Crystal record: Mg2Au4Se5S3 (P1)

Mg2Au4Se5S3 was built from MgAu2O4 (I41/a; itself a constructed crystal) by replacing O by Se, then replacing 37.5% of the Se by S in an ordered pattern.

How was it computed?
HSE06: hybrid DFT, gave the structure
r2SCAN: meta-GGA DFT, relaxed for itself
PET-OMat-S: machine-learned potential, relaxed for itself

Computing times, on virtual CPUs of a shared AMD EPYC server
Method | k-points | One run
HSE06 | 3×3×3 | 2.3 min on 2 CPUs
r2SCAN | 5×5×5 | 4.1 min on 2 CPUs
PBEsol0 | 3×3×3 | 3.2 min on 2 CPUs
PET-OMat-S | n/a | under 1 s on 1 CPU
One run is the wall time to compute the 14-atom cell from scratch, at fixed geometry with those k-points, plus any analysis of its bands, orbitals and charges, which differs between methods. Semilocal runs correct the energies, forces and stresses of HSE06 and PBEsol0 for a coarse k-mesh, and a single run's time leaves them out.

The formation energy's elemental references include the S8 molecule. The HSE06 k-mesh is coarse, which can put its gap about 0.05 eV off.

What does the calculation predict?
Property | HSE06 | r2SCAN | PET-OMat-S
Band gap (eV) | 0.98 | 0.58 | n/a
Formation energy (eV/atom) | −0.405 | −0.474 | −0.375
Volume per atom (Å³) | 21.17 | 21.32 | 21.77
Bulk modulus (GPa) | n/a | n/a | 51

In HSE06 the gap is indirect. The hybrid PBEsol0 in a DFT program disagrees on the band gap, giving 1.63 eV.

What is known of its stability?
At 0 K, HSE06 finds no imaginary vibration at the zone centre. Its HSE06 energy of mixing from MgAu2Se4 and MgAu2S4 in the I41/a structure is +4 meV/atom.

Where are the atoms?
Triclinic, P1 (No. 1), with a = 6.894 Å, b = 6.914 Å, c = 7.854 Å, α = 114.8°, β = 115.9°, γ = 91.0°
Se (0.861, 0.714, 0.094), (0.382, 0.032, 0.404), (0.959, 0.993, 0.591), (0.235, 0.375, 0.094), (0.619, 0.147, 0.911)
S (0.289, 0.760, 0.904), (0.016, 0.385, 0.418), (0.634, 0.604, 0.593)
Mg (0.272, 0.751, 0.540), (0.984, 0.966, 0.951)
Au (0.623, 0.378, 0.746), (0.616, 0.876, 0.242), (0.126, 0.385, 0.750), (0.634, 0.385, 0.262)